Relaxed crystal structures

Mg2PtSi (P63/mmc), relaxed in r2SCAN:
{"group": "P6_3/mmc", "cell": {"a": 4.277, "c": 8.728}, "sites": [["Mg", "4f", "1/3", "2/3", 0.5913], ["Pt", "2b", 0, 0, 0.25], ["Si", "2c", "1/3", "2/3", 0.25]]}

Pt2PdSi (I4/mcm), relaxed in r2SCAN:
{"group": "I4/mcm", "cell": {"a": 5.512, "c": 7.721}, "sites": [["Pt", "8h", 0.1816, 0.6816, 0], ["Pd", "4a", 0, 0, 0.25], ["Si", "4b", 0, 0.5, 0.25]]}

BaCa2Si (I4/mcm), relaxed in r2SCAN:
{"group": "I4/mcm", "cell": {"a": 7.248, "c": 10.459}, "sites": [["Ca", "8h", 0.169, 0.669, 0], ["Ba", "4a", 0, 0, 0.25], ["Si", "4b", 0, 0.5, 0.25]]}

Ra2CaSi (P4/nmm), relaxed in r2SCAN:
{"group": "P4/nmm", "origin": 2, "cell": {"a": 5.115, "c": 13.45}, "sites": [["Ca", "2a", 0.75, 0.25, 0], ["Si", "2c", 0.25, 0.25, 0.1282], ["Ra", "2c", 0.25, 0.25, 0.7855], ["Ra", "2c", 0.25, 0.25, 0.3903]]}

Ba2CuSi (P63/mmc), relaxed in r2SCAN:
{"group": "P6_3/mmc", "cell": {"a": 4.409, "c": 17.706}, "sites": [["Ba", "4f", "1/3", "2/3", 0.1306], ["Cu", "2b", 0, 0, 0.25], ["Si", "2d", "1/3", "2/3", 0.75]]}

Ba2ZnSi (P63/mmc), relaxed in r2SCAN:
{"group": "P6_3/mmc", "cell": {"a": 4.363, "c": 18.147}, "sites": [["Ba", "4f", "1/3", "2/3", 0.1211], ["Zn", "2b", 0, 0, 0.25], ["Si", "2d", "1/3", "2/3", 0.75]]}

Ra2ZnSi (P63/mmc), relaxed in PBEsol:
{"group": "P6_3/mmc", "cell": {"a": 4.345, "c": 18.188}, "sites": [["Ra", "4f", "1/3", "2/3", 0.1174], ["Zn", "2b", 0, 0, 0.25], ["Si", "2d", "1/3", "2/3", 0.75]]}
